Relaxed structures from a DFT study of interstitial N at the perfect 60° dislocation in Si (Fd-3m)

They can include metastable forms and reference structures, such as a clean host or a free molecule. Learned potentials proposed many of the starting structures, and made any amorphous part.

The host after the guest has left (Si576), relaxed in r2SCAN:
576
Lattice="18.2425 -18.9558 -1.0481 21.6862 18.9558 0.6063 0 0 15.3992" pbc="T T T"
Si 23.963 -0.398 -0.235
Si 17.635 -2.759 -0.066
Si 19.805 -16.203 0.017
Si 22.095 -15.405 0.027
Si 20.055 -6.719 0.05
Si 22.268 -5.923 0.044
Si 15.485 -3.591 0.007
Si 22.119 -3.556 -0.043
Si 24.333 -2.746 -0.029
Si 15.473 -15.428 0.084
Si 22.267 -13.037 0.075
Si 24.543 -12.276 0.112
Si 17.839 -12.248 0.098
Si 17.891 -9.888 0.113
Si 24.592 -9.881 0.107
Si 20.102 -9.084 0.084
Si 26.844 -6.658 0.113
Si 15.648 -5.942 0.09
Si 29.099 -3.322 0.124
Si 11.295 -3.173 0.148
Si 15.633 -13.077 0.151
Si 13.548 -9.131 0.188
Si 26.85 -9.083 0.163
Si 13.505 -6.816 0.153
Si 29.098 -5.772 0.176
Si 10.889 -0.924 0.334
Si 11.35 -9.852 0.361
Si 31.528 -2.638 0.369
Si 9.126 -6.139 0.489
Si 38.754 -0.422 0.512
Si 34.474 0.412 0.549
Si 6.911 -6.782 0.607
Si 9.14 -3.854 0.593
Si 32.211 -0.336 0.595
Si 4.981 -2.745 0.76
Si 34.941 2.742 0.767
Si 33.034 6.803 0.916
Si 5.422 -0.41 0.974
Si 7.699 0.309 1.043
Si 1.115 0.411 0.976
Si 30.773 3.999 1.044
Si 8.396 2.616 1.135
Si 30.803 6.256 1.086
Si 28.602 9.868 1.144
Si 10.843 3.285 1.339
Si 10.842 5.737 1.293
Si 26.483 6.754 1.269
Si 13.088 9.053 1.308
Si 26.419 9.089 1.274
Si 24.3 13.065 1.347
Si 28.669 3.153 1.356
Si 24.497 3.568 1.436
Si 17.685 5.909 1.421
Si 24.323 5.921 1.371
Si 13.097 6.628 1.353
Si 19.897 6.705 1.417
Si 19.84 9.069 1.393
Si 15.341 9.865 1.365
Si 22.052 9.872 1.368
Si 22.094 12.233 1.394
Si 15.38 12.265 1.363
Si 17.655 13.025 1.41
Si 24.449 15.417 1.421
Si 29.259 0.941 1.479
Si 15.632 2.723 1.485
Si 22.342 2.74 1.508
Si 17.842 3.543 1.498
Si 17.808 15.397 1.459
Si 20.097 16.189 1.477
Si 13.983 -0.455 1.67
Si 20.589 -0.411 1.691
Si 27.307 -0.284 1.704
Si 16.124 0.387 1.652
Si 22.783 0.4 1.672
Si 18.766 -3.563 1.875
Si 25.562 -3.496 1.93
Si 14.381 -2.803 1.926
Si 20.953 -2.76 1.857
Si 16.512 -16.237 1.987
Si 18.749 -15.4 1.958
Si 18.926 -13.039 2.011
Si 21.166 -12.238 2.002
Si 21.221 -9.87 2.008
Si 16.804 -9.088 2.045
Si 23.46 -9.081 2.021
Si 16.745 -6.735 2.015
Si 23.427 -6.699 1.981
Si 18.93 -5.923 1.966
Si 25.664 -5.884 2.015
Si 27.81 -2.615 1.985
Si 14.591 -12.243 2.087
Si 14.62 -9.909 2.107
Si 27.975 -9.929 2.107
Si 30.231 -6.63 2.129
Si 12.438 -6.176 2.131
Si 12.365 -3.895 2.053
Si 32.519 -5.889 2.249
Si 10.238 -9.142 2.324
Si 32.641 -3.503 2.291
Si 10.232 -6.845 2.378
Si 34.982 -2.764 2.359
Si 35.488 -0.432 2.46
Si 37.756 0.38 2.471
Si 31.332 0.703 2.521
Si 5.861 -5.96 2.556
Si 8.119 -2.949 2.553
Si 5.93 -3.633 2.654
Si 33.992 3.647 2.715
Si 10.841 -0.888 2.78
Si 31.799 2.982 2.821
Si 34.075 5.973 2.804
Si 2.168 -0.399 2.901
Si 4.46 0.405 2.94
Si 8.559 -0.666 2.965
Si 4.943 2.74 2.999
Si 29.696 6.902 3.039
Si 7.293 3.461 3.062
Si 7.417 5.852 3.094
Si 29.688 9.19 3.072
Si 27.543 6.075 3.234
Si 9.708 6.591 3.194
Si 11.964 9.893 3.215
Si 25.321 9.913 3.196
Si 25.346 12.246 3.248
Si 12.153 2.623 3.319
Si 27.621 3.757 3.336
Si 14.291 5.872 3.298
Si 21.022 5.912 3.343
Si 16.526 6.689 3.333
Si 23.208 6.72 3.295
Si 16.484 9.07 3.299
Si 23.144 9.076 3.283
Si 18.722 9.859 3.317
Si 18.768 12.228 3.331
Si 21.009 13.027 3.329
Si 19.01 2.746 3.44
Si 25.56 2.789 3.398
Si 14.403 3.491 3.375
Si 21.195 3.552 3.415
Si 21.176 15.389 3.391
Si 23.42 16.219 3.373
Si 12.695 0.306 3.498
Si 17.246 -0.421 3.612
Si 23.957 -0.391 3.64
Si 19.417 0.4 3.591
Si 26.13 0.48 3.614
Si 22.12 -3.554 3.804
Si 17.643 -2.764 3.789
Si 24.336 -2.741 3.82
Si 19.815 -16.2 3.871
Si 15.479 -15.425 3.928
Si 22.097 -15.397 3.878
Si 22.269 -13.031 3.925
Si 17.847 -12.247 3.948
Si 20.105 -9.083 3.933
Si 20.056 -6.717 3.896
Si 15.646 -5.949 3.945
Si 22.27 -5.922 3.891
Si 15.495 -3.596 3.851
Si 11.219 -2.988 3.862
Si 15.639 -13.07 3.991
Si 24.544 -12.27 3.959
Si 17.894 -9.886 3.962
Si 24.594 -9.877 3.955
Si 26.851 -9.081 4.011
Si 26.845 -6.654 3.963
Si 29.098 -5.768 4.024
Si 29.098 -3.315 3.973
Si 13.549 -9.169 4.065
Si 13.516 -6.86 4.057
Si 11.342 -9.886 4.213
Si 31.528 -2.647 4.21
Si 9.134 -6.084 4.33
Si 9.134 -3.787 4.419
Si 38.797 -0.435 4.381
Si 32.183 -0.335 4.367
Si 34.474 0.406 4.395
Si 6.915 -6.726 4.463
Si 5.001 -2.748 4.629
Si 34.944 2.744 4.6
Si 1.123 0.414 4.828
Si 30.816 3.815 4.802
Si 33.023 6.764 4.759
Si 5.51 -0.422 4.869
Si 30.808 6.112 4.889
Si 7.861 0.288 4.982
Si 8.424 2.622 4.997
Si 28.589 9.929 5.012
Si 10.848 5.741 5.147
Si 26.415 6.882 5.116
Si 26.388 9.188 5.123
Si 10.856 3.291 5.198
Si 24.299 5.943 5.226
Si 13.101 6.628 5.205
Si 13.091 9.052 5.16
Si 19.839 9.072 5.245
Si 15.349 9.849 5.221
Si 22.052 9.876 5.219
Si 15.395 12.239 5.224
Si 22.092 12.238 5.248
Si 24.305 13.057 5.202
Si 15.622 2.723 5.331
Si 28.718 3.001 5.262
Si 17.839 3.539 5.347
Si 24.445 3.585 5.305
Si 17.682 5.907 5.271
Si 19.896 6.705 5.268
Si 17.665 13.01 5.266
Si 17.831 15.376 5.323
Si 24.458 15.415 5.284
Si 20.111 16.18 5.333
Si 22.302 2.751 5.362
Si 13.855 -0.5 5.491
Si 20.568 -0.414 5.533
Si 16.026 0.376 5.483
Si 22.734 0.409 5.51
Si 27.252 -0.328 5.621
Si 18.767 -3.57 5.727
Si 20.95 -2.761 5.706
Si 16.516 -16.234 5.835
Si 18.753 -15.403 5.811
Si 23.419 -6.708 5.831
Si 18.935 -5.928 5.817
Si 12.293 -3.728 5.814
Si 25.545 -3.513 5.78
Si 14.383 -2.808 5.763
Si 27.79 -2.645 5.837
Si 18.927 -13.042 5.864
Si 14.599 -12.267 5.938
Si 21.166 -12.242 5.855
Si 21.218 -9.874 5.86
Si 16.805 -9.091 5.894
Si 23.457 -9.088 5.872
Si 16.751 -6.737 5.865
Si 12.389 -6.053 5.945
Si 25.653 -5.896 5.866
Si 14.633 -9.941 5.966
Si 27.974 -9.926 5.956
Si 30.231 -6.627 5.977
Si 32.521 -5.893 6.092
Si 32.646 -3.509 6.132
Si 10.241 -9.131 6.159
Si 10.222 -6.83 6.215
Si 34.987 -2.766 6.205
Si 35.508 -0.435 6.302
Si 37.771 0.382 6.318
Si 31.376 0.679 6.258
Si 29.086 0.897 6.324
Si 5.874 -5.942 6.425
Si 8.18 -2.944 6.428
Si 5.973 -3.615 6.525
Si 34.004 3.636 6.56
Si 34.078 5.963 6.649
Si 31.816 2.959 6.668
Si 2.133 -0.397 6.755
Si 4.411 0.415 6.763
Si 4.935 2.744 6.848
Si 29.71 6.866 6.833
Si 8.762 -0.721 6.923
Si 7.288 3.475 6.906
Si 7.414 5.861 6.94
Si 29.701 9.166 6.889
Si 27.501 6.193 7.031
Si 9.706 6.596 7.043
Si 27.564 3.913 7.055
Si 23.141 9.085 7.141
Si 11.964 9.895 7.064
Si 25.319 9.927 7.081
Si 25.354 12.26 7.117
Si 12.157 2.59 7.177
Si 25.565 2.793 7.222
Si 14.402 3.478 7.229
Si 14.29 5.862 7.151
Si 21.018 5.915 7.201
Si 16.526 6.681 7.188
Si 23.201 6.73 7.157
Si 16.484 9.062 7.157
Si 18.721 9.856 7.175
Si 18.765 12.227 7.195
Si 21.005 13.026 7.187
Si 23.404 16.217 7.226
Si 19.001 2.746 7.296
Si 21.183 3.554 7.279
Si 21.164 15.388 7.256
Si 17.231 -0.419 7.433
Si 12.76 0.277 7.422
Si 19.408 0.399 7.431
Si 25.966 0.439 7.449
Si 23.828 -0.404 7.482
Si 17.633 -2.761 7.633
Si 19.799 -16.205 7.736
Si 22.09 -15.407 7.737
Si 20.05 -6.724 7.749
Si 22.261 -5.929 7.742
Si 15.482 -3.594 7.706
Si 22.108 -3.563 7.653
Si 24.314 -2.742 7.665
Si 15.482 -15.432 7.782
Si 15.637 -13.079 7.848
Si 22.265 -13.039 7.78
Si 24.542 -12.278 7.814
Si 17.841 -12.25 7.798
Si 17.89 -9.89 7.813
Si 24.591 -9.883 7.807
Si 20.101 -9.087 7.784
Si 26.841 -6.659 7.812
Si 15.645 -5.946 7.789
Si 29.091 -3.318 7.819
Si 11.296 -3.171 7.847
Si 13.543 -9.141 7.883
Si 26.848 -9.085 7.862
Si 13.502 -6.824 7.851
Si 29.093 -5.772 7.874
Si 31.527 -2.652 8.038
Si 10.892 -0.922 8.031
Si 11.344 -9.867 8.053
Si 32.241 -0.353 8.107
Si 9.127 -6.135 8.191
Si 34.495 0.396 8.237
Si 6.913 -6.777 8.314
Si 9.141 -3.85 8.293
Si 38.737 -0.421 8.277
Si 34.955 2.732 8.443
Si 4.979 -2.742 8.468
Si 30.798 3.864 8.618
Si 33.029 6.784 8.594
Si 5.42 -0.408 8.68
Si 7.699 0.309 8.745
Si 1.104 0.409 8.711
Si 29.02 0.945 8.749
Si 30.815 6.148 8.717
Si 8.395 2.616 8.836
Si 28.63 3.195 8.944
Si 28.6 9.872 8.854
Si 10.844 3.283 9.038
Si 10.842 5.735 8.992
Si 26.435 6.838 9.005
Si 13.09 9.047 9.007
Si 26.396 9.15 8.995
Si 24.466 3.579 9.147
Si 17.684 5.908 9.126
Si 24.303 5.934 9.079
Si 13.098 6.623 9.052
Si 19.896 6.705 9.124
Si 19.839 9.069 9.099
Si 15.345 9.854 9.074
Si 22.05 9.874 9.075
Si 15.385 12.25 9.081
Si 22.092 12.235 9.101
Si 17.656 13.023 9.126
Si 24.298 13.064 9.059
Si 24.448 15.416 9.13
Si 15.631 2.722 9.188
Si 22.315 2.746 9.216
Si 17.84 3.542 9.204
Si 17.805 15.397 9.195
Si 20.093 16.189 9.198
Si 13.985 -0.457 9.371
Si 20.544 -0.416 9.405
Si 27.19 -0.299 9.391
Si 16.128 0.386 9.355
Si 22.717 0.403 9.397
Si 18.76 -3.569 9.575
Si 25.538 -3.506 9.621
Si 14.381 -2.806 9.626
Si 20.944 -2.764 9.557
Si 16.468 -16.239 9.712
Si 18.72 -15.405 9.671
Si 18.912 -13.045 9.718
Si 21.155 -12.245 9.705
Si 21.213 -9.876 9.709
Si 16.795 -9.097 9.743
Si 23.452 -9.089 9.721
Si 16.739 -6.743 9.715
Si 23.417 -6.708 9.678
Si 18.924 -5.93 9.666
Si 25.65 -5.894 9.711
Si 27.776 -2.62 9.67
Si 14.574 -12.259 9.779
Si 14.611 -9.922 9.804
Si 27.971 -9.935 9.805
Si 30.221 -6.643 9.823
Si 12.437 -6.182 9.829
Si 12.365 -3.9 9.751
Si 31.13 0.725 9.815
Si 32.501 -5.882 9.949
Si 10.241 -9.154 10.018
Si 32.593 -3.488 9.998
Si 10.232 -6.855 10.075
Si 34.93 -2.748 10.077
Si 37.652 0.388 10.219
Si 5.863 -5.96 10.261
Si 8.121 -2.948 10.254
Si 35.318 -0.398 10.25
Si 5.933 -3.634 10.356
Si 33.959 3.614 10.378
Si 10.845 -0.892 10.477
Si 31.769 2.913 10.461
Si 34.057 5.946 10.485
Si 2.172 -0.401 10.618
Si 4.463 0.405 10.65
Si 8.565 -0.667 10.664
Si 4.944 2.74 10.704
Si 29.732 6.831 10.697
Si 7.293 3.46 10.764
Si 7.416 5.849 10.794
Si 29.705 9.135 10.75
Si 27.641 3.77 10.949
Si 27.552 6.082 10.904
Si 9.707 6.587 10.893
Si 11.961 9.884 10.911
Si 25.319 9.921 10.932
Si 12.153 2.621 11.019
Si 14.291 5.87 10.999
Si 16.526 6.686 11.039
Si 23.205 6.722 11.009
Si 16.483 9.066 11.008
Si 23.143 9.077 10.992
Si 18.721 9.856 11.025
Si 18.768 12.225 11.042
Si 25.347 12.251 10.967
Si 21.008 13.025 11.037
Si 19.008 2.744 11.15
Si 25.579 2.788 11.078
Si 14.402 3.489 11.077
Si 21.193 3.552 11.13
Si 21.02 5.911 11.053
Si 21.176 15.387 11.103
Si 23.42 16.217 11.083
Si 12.697 0.304 11.199
Si 17.239 -0.423 11.325
Si 23.925 -0.398 11.338
Si 19.408 0.398 11.313
Si 26.091 0.465 11.315
Si 22.112 -3.56 11.503
Si 17.642 -2.767 11.491
Si 24.326 -2.746 11.518
Si 19.804 -16.201 11.573
Si 15.396 -15.436 11.643
Si 22.09 -15.399 11.579
Si 22.262 -13.035 11.625
Si 17.82 -12.258 11.65
Si 20.095 -9.09 11.633
Si 20.049 -6.724 11.596
Si 15.645 -5.953 11.645
Si 22.263 -5.928 11.591
Si 15.494 -3.599 11.552
Si 11.22 -2.992 11.56
Si 15.603 -13.081 11.696
Si 24.537 -12.278 11.659
Si 17.881 -9.895 11.663
Si 24.584 -9.888 11.654
Si 26.839 -9.099 11.709
Si 26.822 -6.681 11.658
Si 29.065 -5.813 11.715
Si 29.027 -3.385 11.654
Si 13.548 -9.175 11.764
Si 13.515 -6.865 11.756
Si 11.345 -9.897 11.909
Si 31.379 -2.655 11.878
Si 31.523 -0.272 11.858
Si 9.137 -6.092 12.027
Si 9.135 -3.794 12.117
Si 38.76 -0.428 12.086
Si 34.1 0.459 12.14
Si 6.923 -6.751 12.153
Si 5.007 -2.748 12.329
Si 34.823 2.741 12.325
Si 1.1 0.416 12.529
Si 30.868 3.771 12.492
Si 33.033 6.751 12.451
Si 5.525 -0.423 12.567
Si 30.835 6.073 12.577
Si 7.872 0.288 12.681
Si 8.429 2.622 12.696
Si 28.794 2.886 12.75
Si 28.605 9.896 12.693
Si 10.848 5.741 12.847
Si 26.459 6.824 12.834
Si 26.411 9.143 12.834
Si 10.857 3.292 12.898
Si 24.319 5.933 12.925
Si 13.1 6.628 12.904
Si 13.088 9.052 12.859
Si 19.84 9.067 12.949
Si 15.341 9.859 12.922
Si 22.053 9.872 12.925
Si 15.382 12.254 12.924
Si 24.307 13.058 12.914
Si 29.518 0.631 12.959
Si 15.621 2.722 13.034
Si 24.48 3.577 12.999
Si 17.681 5.904 12.976
Si 19.895 6.701 12.974
Si 22.096 12.233 12.95
Si 17.655 13.019 12.966
Si 17.807 15.387 13.023
Si 24.466 15.414 12.989
Si 20.093 16.185 13.033
Si 22.33 2.745 13.064
Si 17.838 3.536 13.053
Si 13.851 -0.503 13.195
Si 20.586 -0.414 13.249
Si 27.377 -0.34 13.22
Si 16.02 0.374 13.19
Si 22.76 0.404 13.232
Si 18.769 -3.572 13.429
Si 20.954 -2.764 13.409
Si 16.48 -16.234 13.527
Si 18.729 -15.404 13.503
Si 23.415 -6.713 13.531
Si 18.932 -5.932 13.518
Si 12.291 -3.732 13.515
Si 25.537 -3.524 13.48
Si 14.381 -2.811 13.464
Si 27.78 -2.67 13.535
Si 18.915 -13.044 13.561
Si 14.565 -12.285 13.648
Si 21.157 -12.245 13.553
Si 21.213 -9.876 13.559
Si 16.794 -9.1 13.595
Si 23.452 -9.093 13.571
Si 16.747 -6.743 13.566
Si 12.387 -6.058 13.645
Si 25.65 -5.906 13.564
Si 14.619 -9.954 13.669
Si 27.972 -9.927 13.655
Si 30.222 -6.628 13.673
Si 32.5 -5.854 13.779
Si 32.594 -3.449 13.808
Si 10.243 -9.145 13.857
Si 10.221 -6.841 13.913
Si 34.946 -2.741 13.89
Si 35.361 -0.393 13.951
Si 37.684 0.391 13.991
Si 5.88 -5.954 14.113
Si 8.183 -2.948 14.126
Si 5.978 -3.625 14.219
Si 33.894 3.599 14.315
Si 2.147 -0.396 14.435
Si 34.037 5.935 14.366
Si 4.421 0.416 14.453
Si 4.941 2.745 14.542
Si 31.661 3.014 14.53
Si 29.736 6.838 14.528
Si 8.764 -0.724 14.622
Si 7.292 3.475 14.603
Si 7.414 5.861 14.639
Si 29.703 9.142 14.58
Si 27.705 3.692 14.716
Si 27.578 6.02 14.704
Si 9.707 6.596 14.743
Si 23.151 9.076 14.839
Si 11.962 9.895 14.763
Si 25.335 9.903 14.779
Si 25.364 12.242 14.816
Si 30.612 0.929 14.944
Si 12.155 2.59 14.877
Si 25.615 2.775 14.911
Si 14.399 3.479 14.929
Si 14.287 5.864 14.851
Si 21.028 5.909 14.9
Si 16.521 6.684 14.887
Si 23.215 6.72 14.854
Si 16.48 9.065 14.853
Si 18.718 9.855 14.871
Si 18.764 12.225 14.886
Si 21.004 13.024 14.882
Si 21.167 15.385 14.942
Si 23.405 16.221 14.919
Si 19.013 2.744 14.996
Si 21.2 3.548 14.976
Si 17.236 -0.418 15.136
Si 12.755 0.277 15.123
Si 19.416 0.398 15.136
Si 26.145 0.456 15.114
